Relaxed structures from a DFT study of N on O's site in amorphous In-Zn oxide (In:Zn = 2:1)

They can include metastable forms and reference structures, such as a clean host or a free molecule. Learned potentials proposed many of the starting structures, and made any amorphous part.

A periodic cell (In48O96Zn24), relaxed in r2SCAN:
168
Lattice="12.9793 0 0 0 12.9793 0 0 0 12.9793" pbc="T T T"
O 0.833 4.397 0.016
In 7.394 1.649 0.284
Zn 10.323 3.352 0.315
In 12.544 11.022 0.385
O 0.351 1.73 0.525
In 4.221 7.692 0.552
In 10.3 8.688 0.582
O 10.936 12.527 0.566
O 4.659 5.64 0.689
O 2.146 7.067 0.676
Zn 7.658 6.861 0.8
O 12.041 7.236 0.796
Zn 7.132 9.945 0.815
O 8.964 10.513 0.869
O 5.291 1.392 1.021
O 8.566 3.115 1.061
In 2.651 4.958 1.086
O 6.249 8.221 1.122
O 4.019 9.738 1.142
Zn 1.904 0.554 1.262
O 7.65 0.21 1.816
In 5.663 12.329 1.785
Zn 0.652 7.448 1.928
O 11.5 9.876 1.855
O 0.781 12.027 1.91
In 0.277 3.2 1.997
O 9.359 7.447 2.039
In 2.283 10.482 1.963
O 11.202 3.809 2.121
In 10.882 5.969 2.214
In 9.739 11.996 2.282
O 3.546 12.484 2.261
O 7.329 5.795 2.527
O 2.16 2.037 2.591
Zn 8.335 4.155 2.644
O 1.087 5.095 2.583
In 4.221 2.006 2.842
In 5.331 5.676 2.773
O 6.462 10.646 2.756
O 3.925 4.126 2.897
O 3.985 7.296 2.954
O 1.163 9.008 3.049
In 5.133 9.087 2.953
O 9.884 0.928 3.373
O 12.182 7.109 3.512
Zn 12.815 12.81 3.463
O 12.713 1.84 3.619
In 12.021 9.37 3.769
O 5.624 0.827 3.943
In 7.761 0.992 3.862
O 11.388 11.604 3.913
In 10.789 2.677 4.004
O 9.634 5.447 3.997
In 8.423 7.192 3.983
O 3.506 10.143 3.994
O 8.559 11.834 4.048
Zn 3.063 12.182 4.098
O 8.217 3.058 4.233
Zn 2.583 8.202 4.264
O 6.534 8.254 4.34
In 0.408 5.688 4.491
In 7.568 10.169 4.657
O 5.685 5.043 4.807
O 1.304 12.881 4.831
In 1.446 2.08 4.855
O 9.279 8.941 4.868
O 11.885 4.255 4.978
O 3.589 2.215 5.128
In 3.746 4.296 5.162
In 10.111 12.541 5.33
O 1.658 4.222 5.401
Zn 7.49 4.414 5.45
O 1.431 7.173 5.635
Zn 4.786 0.82 5.81
O 3.961 8.133 5.81
O 12.084 9.365 5.804
O 10.778 1.516 5.927
O 7.738 6.354 5.95
O 8.071 0.691 6.018
In 10.373 5.198 6.043
In 5.679 6.924 5.97
O 3.598 12.213 5.955
In 4.119 10.188 6.128
O 6.301 10.677 6.251
Zn 0.519 8.59 6.789
In 10.265 9.226 6.792
O 9.515 11.259 6.841
In 1.51 12.091 6.793
O 4.096 5.502 6.874
O 0.897 2.203 7.028
O 8.79 4.067 6.975
Zn 2.827 7 7.038
O 1.923 10.033 7.05
O 10.221 7.015 7.107
Zn 6.994 12.513 7.099
In 9.149 2.041 7.228
Zn 0.695 4.245 7.216
Zn 12.125 1.368 7.329
O 5.383 0.648 7.645
O 11.803 4.599 7.715
Zn 8.162 7.077 7.725
O 12.648 12.525 7.652
O 6.004 7.648 7.912
O 4.412 10.346 8.249
O 8.548 9.027 8.271
In 6.478 9.702 8.26
O 6.158 3.874 8.538
O 0.054 7.667 8.455
O 1.967 4.825 8.6
O 2.369 12.876 8.588
O 10.803 1.895 8.677
In 2 1.921 8.793
In 4.111 4.52 8.757
In 11.389 6.385 8.752
O 8.019 1.504 8.909
Zn 7.963 4.479 8.867
O 2.957 7.67 8.898
O 11.115 10.095 8.857
In 9.243 11.176 8.93
O 7.124 11.652 8.855
In 4.33 12.309 9.034
In 2.518 9.722 9.129
In 6.02 1.952 9.299
O 3.821 2.538 9.543
Zn 1.329 6.456 9.519
O 8.101 6.36 9.553
In 12.311 11.828 9.56
In 11.627 3.42 9.825
In 4.906 7.551 9.877
O 0.748 10.28 10.006
O 9.422 3.923 10.118
O 0.545 2.356 10.187
O 10.365 12.518 10.194
O 12.436 5.23 10.286
O 10.53 7.438 10.329
In 12.144 8.86 10.291
O 6.317 8.977 10.317
In 9.422 1.516 10.418
In 8.41 8.427 10.436
O 4.581 5.614 10.459
O 5.405 0.286 10.559
O 3.413 11.083 10.639
O 8.462 10.534 10.849
Zn 6.911 11.949 11.026
O 0.63 7.462 11.135
In 9.12 5.673 11.38
Zn 1.857 11.821 11.524
O 12.952 12.388 11.545
O 6.206 2.655 11.614
O 3.808 8.435 11.595
O 10.912 2.288 11.736
O 8.266 0.36 11.822
In 4.417 1.531 12.04
In 1.514 2.658 11.982
In 5.511 4.606 12.016
O 11.266 9.916 12.01
Zn 4.541 10.258 12.04
In 9.708 11.585 12.098
In 12.534 5.927 12.234
Zn 1.849 8.473 12.179
O 2.559 0.645 12.293
Zn 11.989 0.856 12.434
O 7.316 5.472 12.418
O 8.811 7.75 12.36
O 3.432 3.421 12.556
O 10.574 5.221 12.82
O 6.019 11.301 12.772
O 1.488 10.233 12.927

A periodic cell (In48NO95Zn24, charge +1), relaxed in r2SCAN:
168
Lattice="12.9793 0 0 0 12.9793 0 0 0 12.9793" pbc="T T T"
In 7.391 1.637 0.295
Zn 10.286 3.384 0.304
O 0.205 1.695 0.447
In 12.536 11.039 0.391
In 4.214 7.559 0.528
O 4.646 5.414 0.591
In 10.336 8.67 0.614
O 10.895 12.51 0.555
O 2.133 7.018 0.717
Zn 7.693 6.843 0.839
O 12.08 7.209 0.816
Zn 7.1 9.904 0.811
O 8.94 10.484 0.919
O 5.299 1.357 0.972
O 8.582 3.064 1.102
O 6.219 8.155 1.083
Zn 1.871 0.575 1.208
O 3.98 9.68 1.159
In 2.661 4.927 1.316
O 2.453 2.499 1.576
In 5.66 12.346 1.823
O 7.66 0.214 1.856
In 0.29 3.199 1.872
O 11.548 9.851 1.865
O 0.829 12.055 1.928
O 9.384 7.401 2.037
Zn 0.655 7.474 1.964
In 2.276 10.473 1.994
O 11.212 3.79 2.118
In 10.941 5.955 2.245
In 9.688 12.034 2.277
O 3.556 12.727 2.388
O 7.346 5.76 2.55
O 0.983 5.084 2.609
Zn 8.383 4.143 2.654
O 6.438 10.623 2.727
In 4.147 1.999 2.769
In 5.356 5.609 2.786
O 3.993 7.225 2.919
In 5.092 9.05 2.922
O 3.903 4.161 3.041
O 1.173 9.008 3.097
O 9.949 0.911 3.395
O 12.915 1.871 3.544
Zn 12.867 12.798 3.487
O 12.194 7.113 3.562
In 12.01 9.356 3.805
In 7.793 1.047 3.891
O 11.431 11.59 3.9
O 5.669 0.976 3.988
In 10.867 2.661 3.985
O 9.673 5.475 4.045
In 8.443 7.18 3.998
O 3.511 10.226 3.969
O 8.561 11.866 4.106
Zn 3.063 12.279 4.184
O 8.366 3.077 4.264
Zn 2.559 8.2 4.285
O 6.533 8.224 4.273
In 0.416 5.673 4.545
In 7.575 10.125 4.546
O 9.301 8.947 4.847
O 3.412 2.12 4.864
O 5.708 4.983 4.864
O 1.279 12.911 4.915
O 11.903 4.217 4.99
In 1.302 2.12 5.122
In 3.787 4.178 5.296
In 10.215 12.526 5.319
Zn 7.537 4.45 5.423
O 1.681 4.245 5.511
O 1.418 7.183 5.673
Zn 4.819 0.96 5.831
O 3.957 8.167 5.756
O 12.053 9.36 5.844
O 10.828 1.501 5.93
O 7.71 6.405 5.973
In 5.663 6.935 5.958
O 3.643 12.289 6.037
O 8.011 0.81 6.055
In 10.405 5.204 6.075
In 4.101 10.232 6.093
O 6.325 10.628 6.171
In 10.233 9.185 6.814
O 9.406 11.308 6.819
Zn 7.394 12.202 6.824
O 4.124 5.529 6.927
Zn 0.467 8.568 6.862
In 1.489 12.113 6.864
O 8.746 4.115 7.002
Zn 2.847 7.035 7.025
O 1.903 10.044 7.052
In 9.185 2.101 7.201
O 0.808 2.22 7.162
O 10.151 7 7.175
Zn 0.704 4.28 7.296
Zn 12.103 1.321 7.438
O 12.543 12.44 7.599
O 11.828 4.607 7.698
N 4.886 1.402 7.792
O 3.846 2.525 7.796
Zn 8.093 7.102 7.775
O 5.922 7.738 7.898
O 4.392 10.475 8.198
O 8.48 9.074 8.289
In 6.414 9.784 8.261
O 12.939 7.594 8.487
O 10.755 1.891 8.703
O 1.987 4.69 8.711
O 7.15 11.779 8.712
O 2.208 12.932 8.701
In 4.098 4.513 8.814
O 11.097 10.059 8.818
In 2.048 2.056 8.915
Zn 8.053 4.554 8.926
In 11.255 6.275 8.856
O 2.901 7.687 8.879
In 9.237 11.109 8.938
In 4.232 12.454 8.944
O 8.121 1.929 9.016
In 2.529 9.752 9.119
O 6.164 4.063 9.266
In 6.153 1.982 9.462
Zn 1.266 6.403 9.534
In 12.343 11.793 9.544
O 7.886 6.489 9.642
In 11.662 3.432 9.837
O 9.815 4.557 9.823
In 4.846 7.581 9.847
O 0.738 10.25 10.005
O 0.395 2.226 10.183
O 10.378 12.406 10.206
O 12.578 5.235 10.303
In 12.134 8.82 10.276
O 6.181 9.097 10.323
In 9.479 1.312 10.4
O 10.463 7.489 10.362
O 5.438 0.228 10.526
O 4.411 5.696 10.543
In 8.253 8.466 10.473
O 3.42 11.092 10.605
O 3.281 2.648 10.69
O 8.364 10.567 10.844
Zn 6.864 11.915 11.086
O 0.635 7.495 11.167
In 9.29 5.879 11.403
Zn 1.832 11.76 11.507
O 12.914 12.358 11.542
O 3.785 8.416 11.622
O 10.781 2.32 11.681
O 6.158 2.617 11.695
In 5.812 4.702 11.694
O 8.245 0.314 11.83
In 1.499 2.506 11.932
In 4.404 1.345 12.012
O 11.247 9.9 12.019
Zn 4.544 10.217 12
In 9.684 11.492 12.128
Zn 1.852 8.479 12.22
O 2.543 0.502 12.345
Zn 11.882 0.838 12.348
In 12.702 5.893 12.277
O 8.766 7.85 12.401
O 7.534 5.408 12.452
O 10.7 5.211 12.818
O 5.973 11.288 12.817
O 1.079 4.344 12.922
O 1.47 10.235 12.959

A periodic cell (In48NO95Zn24, charge +1), relaxed in HSE06:
168
Lattice="12.9793 0 0 0 12.9793 0 0 0 12.9793" pbc="T T T"
In 7.372 1.619 0.261
Zn 10.271 3.389 0.283
In 12.535 11.021 0.399
O 0.202 1.702 0.463
O 4.627 5.421 0.593
In 4.212 7.569 0.562
In 10.351 8.641 0.628
O 10.892 12.481 0.56
O 2.146 7.014 0.747
Zn 7.699 6.858 0.831
O 12.05 7.124 0.846
Zn 7.106 9.915 0.824
O 5.301 1.357 0.934
O 8.956 10.486 0.936
O 8.549 3.057 1.033
O 6.215 8.164 1.092
Zn 1.893 0.577 1.221
O 3.972 9.686 1.175
In 2.649 4.924 1.323
O 2.453 2.511 1.593
In 5.65 12.35 1.789
O 7.637 0.234 1.861
In 0.282 3.205 1.884
O 11.611 9.782 1.852
O 0.858 12.038 1.942
Zn 0.635 7.446 1.968
In 2.25 10.424 1.99
O 11.196 3.81 2.115
O 9.386 7.39 2.051
In 10.933 5.956 2.335
In 9.634 12.083 2.257
O 3.596 12.783 2.414
O 7.34 5.754 2.539
Zn 8.32 4.108 2.588
O 0.994 5.067 2.634
O 6.419 10.647 2.728
In 4.153 2.007 2.77
In 5.357 5.633 2.795
O 4.014 7.242 2.921
In 5.09 9.071 2.928
O 3.921 4.174 3.023
O 1.175 8.987 3.105
O 9.93 0.928 3.389
Zn 12.874 12.794 3.495
O 12.917 1.883 3.556
O 12.21 7.109 3.592
In 12.036 9.364 3.803
In 7.779 1.067 3.903
O 11.419 11.595 3.881
O 5.675 1.068 4.01
In 10.867 2.66 3.985
In 8.426 7.194 4.009
O 3.502 10.232 3.97
O 9.664 5.524 4.1
O 8.549 11.873 4.095
O 8.363 3.096 4.218
Zn 3.048 12.275 4.178
Zn 2.562 8.213 4.311
O 6.529 8.239 4.264
In 7.561 10.14 4.543
In 0.422 5.668 4.561
O 3.397 2.158 4.866
O 5.698 5.013 4.852
O 9.256 8.954 4.87
O 1.276 12.926 4.936
O 11.883 4.229 4.961
In 1.301 2.13 5.136
In 3.775 4.21 5.253
In 10.198 12.526 5.293
Zn 7.551 4.47 5.397
O 1.679 4.25 5.514
O 1.425 7.182 5.684
Zn 4.792 0.991 5.841
O 3.969 8.195 5.768
O 12.038 9.35 5.83
O 10.825 1.481 5.927
O 8.031 0.809 6.048
O 7.687 6.417 5.981
In 5.659 6.949 5.965
O 3.641 12.294 6.027
In 10.417 5.212 6.085
In 4.114 10.254 6.096
O 6.33 10.636 6.17
In 10.225 9.19 6.801
O 9.436 11.316 6.821
Zn 7.431 12.195 6.838
O 4.121 5.534 6.895
Zn 0.457 8.573 6.863
In 1.504 12.128 6.877
O 8.766 4.1 6.969
Zn 2.862 7.05 7.039
O 1.902 10.064 7.059
In 9.194 2.096 7.206
O 0.816 2.223 7.173
O 10.159 7.011 7.175
Zn 0.729 4.28 7.326
Zn 12.103 1.314 7.441
O 12.582 12.449 7.645
O 11.845 4.643 7.67
N 4.861 1.396 7.818
Zn 8.109 7.133 7.762
O 3.839 2.492 7.855
O 5.906 7.756 7.9
O 4.398 10.505 8.195
O 8.477 9.086 8.289
In 6.41 9.786 8.265
O 12.945 7.596 8.497
O 10.759 1.907 8.704
O 2.031 4.719 8.711
O 7.175 11.749 8.715
O 2.225 12.938 8.707
In 4.139 4.51 8.764
In 11.266 6.276 8.848
O 11.099 10.048 8.823
In 2.039 2.048 8.945
Zn 8.047 4.585 8.884
O 2.916 7.717 8.893
In 9.246 11.09 8.941
In 4.235 12.466 8.95
O 8.128 1.795 8.993
O 6.188 4.019 9.107
In 2.53 9.772 9.108
In 6.174 1.978 9.435
Zn 1.266 6.402 9.546
O 7.9 6.51 9.627
In 12.343 11.761 9.557
O 9.8 4.554 9.792
In 11.638 3.43 9.863
In 4.848 7.579 9.852
O 0.735 10.225 10.002
O 0.394 2.252 10.2
O 10.383 12.378 10.211
O 12.576 5.22 10.286
O 10.473 7.478 10.348
In 12.135 8.802 10.277
O 6.179 9.089 10.32
In 9.492 1.275 10.391
O 5.44 0.236 10.522
O 4.496 5.669 10.492
In 8.245 8.466 10.476
O 3.415 11.078 10.603
O 3.239 2.637 10.733
O 8.378 10.554 10.849
Zn 6.878 11.919 11.085
O 0.612 7.471 11.192
In 9.275 5.879 11.366
Zn 1.836 11.749 11.528
O 3.8 8.383 11.649
O 12.909 12.332 11.552
O 10.774 2.287 11.669
O 6.135 2.643 11.661
O 8.252 0.303 11.832
In 5.779 4.708 11.775
In 4.391 1.346 11.989
In 1.484 2.506 11.954
O 11.252 9.875 12.036
Zn 4.548 10.2 11.988
In 9.702 11.453 12.129
Zn 1.857 8.447 12.222
In 12.666 5.862 12.267
O 2.549 0.49 12.361
Zn 11.887 0.821 12.366
O 7.518 5.446 12.424
O 8.788 7.854 12.394
O 10.69 5.172 12.714
O 5.972 11.282 12.815
O 1.067 4.344 12.938
O 1.457 10.209 12.966

A periodic cell (In48O96Zn24), relaxed in HSE06:
168
Lattice="12.9793 0 0 0 12.9793 0 0 0 12.9793" pbc="T T T"
O 0.858 4.391 0.003
In 7.398 1.652 0.301
Zn 10.328 3.349 0.327
In 12.539 11.014 0.411
O 0.396 1.725 0.533
In 4.239 7.687 0.54
In 10.314 8.668 0.614
O 10.925 12.528 0.59
O 4.67 5.64 0.669
O 2.168 7.056 0.653
Zn 7.653 6.867 0.776
O 12.041 7.168 0.812
Zn 7.146 9.978 0.813
O 8.994 10.526 0.905
O 5.296 1.386 1.049
O 8.571 3.115 1.061
In 2.672 4.969 1.052
O 6.257 8.242 1.094
O 4.01 9.712 1.127
Zn 1.951 0.528 1.279
O 7.644 0.226 1.837
In 5.641 12.336 1.818
Zn 0.663 7.428 1.901
O 11.581 9.792 1.852
In 2.28 10.453 1.949
O 0.782 12.005 1.911
In 0.355 3.197 1.985
O 11.285 3.801 2.109
O 9.402 7.413 2.079
In 10.881 5.921 2.231
O 3.512 12.372 2.203
In 9.651 12.128 2.278
O 7.306 5.838 2.502
O 2.235 2.003 2.618
O 1.137 5.084 2.581
Zn 8.219 4.114 2.654
O 6.465 10.648 2.742
In 5.32 5.699 2.765
In 4.291 2.073 2.877
O 3.941 4.143 2.891
O 3.992 7.321 2.922
In 5.142 9.092 2.927
O 1.179 8.973 3.043
O 9.755 1.118 3.432
O 12.163 7.059 3.533
Zn 12.84 12.777 3.473
O 12.797 1.839 3.609
In 12.036 9.297 3.748
O 11.294 11.708 3.841
O 5.516 0.67 3.905
In 7.651 1.026 3.903
In 10.942 2.679 4.004
O 9.546 5.289 3.984
In 8.403 7.149 3.975
O 3.534 10.129 4
O 7.43 3.087 4.073
O 8.513 11.889 4.06
Zn 3.096 12.167 4.075
Zn 2.612 8.207 4.269
O 6.535 8.274 4.325
In 0.439 5.682 4.482
In 7.568 10.174 4.627
O 5.579 5.216 4.808
O 1.323 12.88 4.843
In 1.514 2.066 4.861
O 9.241 8.919 4.859
O 11.886 4.295 4.978
O 3.643 2.265 5.154
In 3.737 4.345 5.184
In 10.063 12.583 5.322
O 1.663 4.212 5.392
Zn 7.384 4.42 5.45
O 1.436 7.169 5.632
Zn 4.754 0.809 5.834
O 3.954 8.156 5.838
O 12.066 9.375 5.765
O 10.795 1.522 5.936
O 7.73 6.348 5.938
O 3.591 12.197 5.948
O 8.079 0.723 6.039
In 10.347 5.181 6.04
In 5.682 6.993 5.97
In 4.147 10.198 6.13
O 6.327 10.669 6.249
Zn 0.507 8.601 6.774
In 10.244 9.233 6.75
O 9.555 11.277 6.843
In 1.528 12.086 6.797
O 8.765 4.026 6.905
O 4.095 5.498 6.918
O 0.92 2.207 7.031
Zn 2.832 6.994 7.055
O 10.231 7.011 7.072
O 1.917 10.04 7.058
Zn 7.015 12.503 7.109
Zn 0.691 4.244 7.236
Zn 12.141 1.36 7.337
In 9.173 2.037 7.265
O 5.402 0.624 7.652
O 11.78 4.608 7.707
Zn 8.171 7.089 7.712
O 12.706 12.545 7.707
O 6.021 7.671 7.906
O 4.432 10.362 8.25
O 8.571 9.036 8.258
In 6.5 9.708 8.271
O 0.04 7.679 8.445
O 6.154 3.864 8.57
O 1.956 4.883 8.594
O 2.41 12.874 8.571
O 10.816 1.892 8.692
In 11.386 6.396 8.733
In 1.994 1.89 8.797
In 4.095 4.522 8.771
O 8.029 1.525 8.934
Zn 7.963 4.46 8.87
O 2.968 7.709 8.909
O 11.136 10.109 8.869
In 9.268 11.153 8.937
O 7.164 11.642 8.865
In 2.525 9.748 9.118
In 4.345 12.307 9.053
In 6.016 1.946 9.286
O 3.809 2.544 9.488
O 8.151 6.346 9.531
Zn 1.324 6.496 9.514
In 12.314 11.816 9.581
In 11.614 3.416 9.846
In 4.909 7.563 9.874
O 0.756 10.271 10.01
O 9.422 3.904 10.119
O 0.567 2.382 10.189
O 10.365 12.502 10.209
O 12.384 5.232 10.284
O 10.533 7.465 10.294
O 6.359 8.94 10.297
In 12.145 8.862 10.296
In 9.434 1.489 10.435
O 4.607 5.625 10.447
In 8.442 8.413 10.438
O 5.41 0.307 10.557
O 3.417 11.083 10.639
O 8.486 10.518 10.86
Zn 6.934 11.961 11.047
O 0.61 7.457 11.142
In 9.128 5.654 11.368
Zn 1.852 11.807 11.539
O 3.829 8.432 11.595
O 12.945 12.376 11.561
O 10.919 2.271 11.739
O 6.197 2.657 11.657
O 8.279 0.361 11.85
In 1.535 2.644 11.98
In 5.527 4.614 12
O 11.273 9.905 12.039
In 4.434 1.527 12.072
Zn 4.518 10.273 12.078
In 9.729 11.556 12.112
In 12.533 5.902 12.229
Zn 1.863 8.462 12.164
O 2.582 0.646 12.284
O 7.321 5.485 12.379
O 8.851 7.741 12.367
Zn 12.003 0.851 12.468
O 3.437 3.414 12.542
O 10.575 5.2 12.791
O 6.015 11.32 12.782
O 1.478 10.221 12.928

A periodic cell (In48O96Zn24), relaxed in r2SCAN:
168
Lattice="12.9793 0 0 0 12.9793 0 0 0 12.9793" pbc="T T T"
O 0.839 4.385 0.042
In 7.396 1.623 0.276
Zn 10.294 3.383 0.303
In 12.55 11.024 0.374
O 0.311 1.733 0.518
O 10.927 12.527 0.548
In 4.207 7.721 0.559
In 10.317 8.673 0.605
O 4.675 5.662 0.685
O 2.149 7.065 0.671
Zn 7.661 6.848 0.83
O 12.037 7.214 0.819
Zn 7.138 9.911 0.843
O 8.969 10.495 0.906
O 5.297 1.367 1.002
O 8.565 3.082 1.066
In 2.669 4.956 1.093
O 6.243 8.197 1.142
O 4.026 9.728 1.211
Zn 1.888 0.564 1.269
In 5.65 12.287 1.73
O 7.641 0.19 1.815
Zn 0.661 7.44 1.93
O 11.528 9.87 1.852
O 0.784 12.03 1.913
In 0.265 3.215 1.994
O 9.357 7.432 2.05
In 2.285 10.488 1.967
O 11.182 3.819 2.118
In 10.886 5.97 2.256
In 9.727 12.013 2.285
O 3.562 12.522 2.286
O 2.151 2.054 2.576
Zn 8.316 4.134 2.631
O 1.088 5.113 2.582
O 7.33 5.78 2.55
In 4.219 1.98 2.83
In 5.326 5.683 2.776
O 6.46 10.641 2.76
O 3.94 4.113 2.885
O 3.972 7.284 2.991
In 5.114 9.089 2.982
O 1.169 9.004 3.051
O 9.88 0.928 3.375
O 12.18 7.12 3.531
Zn 12.807 12.811 3.463
O 12.703 1.843 3.607
In 12.042 9.378 3.774
In 7.759 0.991 3.868
O 11.381 11.602 3.911
O 5.638 0.876 3.981
In 10.779 2.679 4.007
O 9.627 5.469 4.041
In 8.408 7.194 4.004
O 3.49 10.169 4.023
O 8.551 11.847 4.065
Zn 3.057 12.197 4.113
O 8.245 3.059 4.232
Zn 2.568 8.21 4.277
O 6.525 8.263 4.354
In 0.419 5.703 4.49
In 7.567 10.175 4.664
In 1.436 2.081 4.845
O 5.683 5.049 4.814
O 1.295 12.882 4.832
O 11.892 4.263 4.948
O 9.266 8.934 4.879
O 3.571 2.219 5.127
In 3.752 4.296 5.156
In 10.116 12.536 5.345
O 1.667 4.23 5.381
Zn 7.506 4.44 5.435
O 1.421 7.181 5.654
Zn 4.787 0.853 5.825
O 3.948 8.157 5.817
O 12.087 9.335 5.808
O 10.79 1.514 5.935
O 7.695 6.38 5.99
In 5.655 6.938 5.981
O 3.591 12.247 5.978
O 8.098 0.705 6.051
In 10.41 5.212 6.053
In 4.093 10.214 6.133
O 6.289 10.71 6.246
In 10.272 9.181 6.793
O 9.522 11.217 6.823
In 1.511 12.129 6.814
O 8.802 4.088 6.943
O 4.082 5.515 6.883
Zn 0.481 8.559 6.854
O 0.885 2.189 7.003
Zn 2.822 7.026 7.034
O 1.894 10.044 7.075
Zn 6.98 12.522 7.074
In 9.171 2.077 7.23
Zn 0.694 4.239 7.16
O 10.165 6.995 7.166
Zn 12.135 1.347 7.341
O 12.621 12.492 7.649
O 5.408 0.689 7.659
O 11.846 4.581 7.686
Zn 8.115 7.104 7.763
O 5.932 7.725 7.923
O 4.391 10.41 8.241
O 8.49 9.045 8.303
In 6.441 9.77 8.258
O 12.943 7.561 8.465
O 2.342 0.021 8.581
O 6.201 3.921 8.559
O 1.992 4.618 8.617
O 10.809 1.878 8.701
In 2.012 2.081 8.787
In 4.153 4.522 8.764
Zn 8.008 4.562 8.836
In 11.245 6.248 8.845
O 11.129 10.04 8.828
O 7.182 11.706 8.842
O 2.903 7.625 8.906
In 9.263 11.106 8.908
O 8.078 1.754 8.999
In 4.272 12.385 9.028
In 2.52 9.706 9.13
In 6.043 1.988 9.325
Zn 1.248 6.351 9.498
O 3.874 2.538 9.598
O 7.878 6.478 9.624
In 12.358 11.775 9.558
In 11.677 3.417 9.825
O 9.759 4.493 9.8
In 4.888 7.537 9.853
O 0.744 10.222 10.015
O 0.537 2.317 10.219
O 10.402 12.41 10.194
O 12.581 5.213 10.283
In 12.129 8.796 10.267
In 9.497 1.323 10.395
O 10.473 7.434 10.375
O 6.172 9.105 10.356
O 4.588 5.615 10.476
In 8.286 8.466 10.473
O 5.417 0.291 10.557
O 3.41 11.095 10.606
O 8.437 10.537 10.846
Zn 6.919 11.967 11.01
O 0.619 7.467 11.154
In 9.152 5.809 11.376
O 12.964 12.384 11.544
O 6.226 2.667 11.626
O 3.793 8.424 11.582
Zn 1.892 11.826 11.565
O 10.843 2.312 11.681
O 8.284 0.314 11.827
Zn 4.735 10.171 11.779
In 4.416 1.555 12.024
In 1.518 2.651 12.001
In 5.557 4.63 12.026
O 11.267 9.892 12.012
In 9.71 11.511 12.121
In 12.561 5.921 12.246
Zn 1.843 8.49 12.167
O 2.566 0.649 12.317
Zn 11.969 0.865 12.411
O 7.387 5.44 12.447
O 8.757 7.82 12.395
O 3.432 3.425 12.568
O 6.04 11.254 12.748
O 10.592 5.223 12.787
O 1.498 10.246 12.931
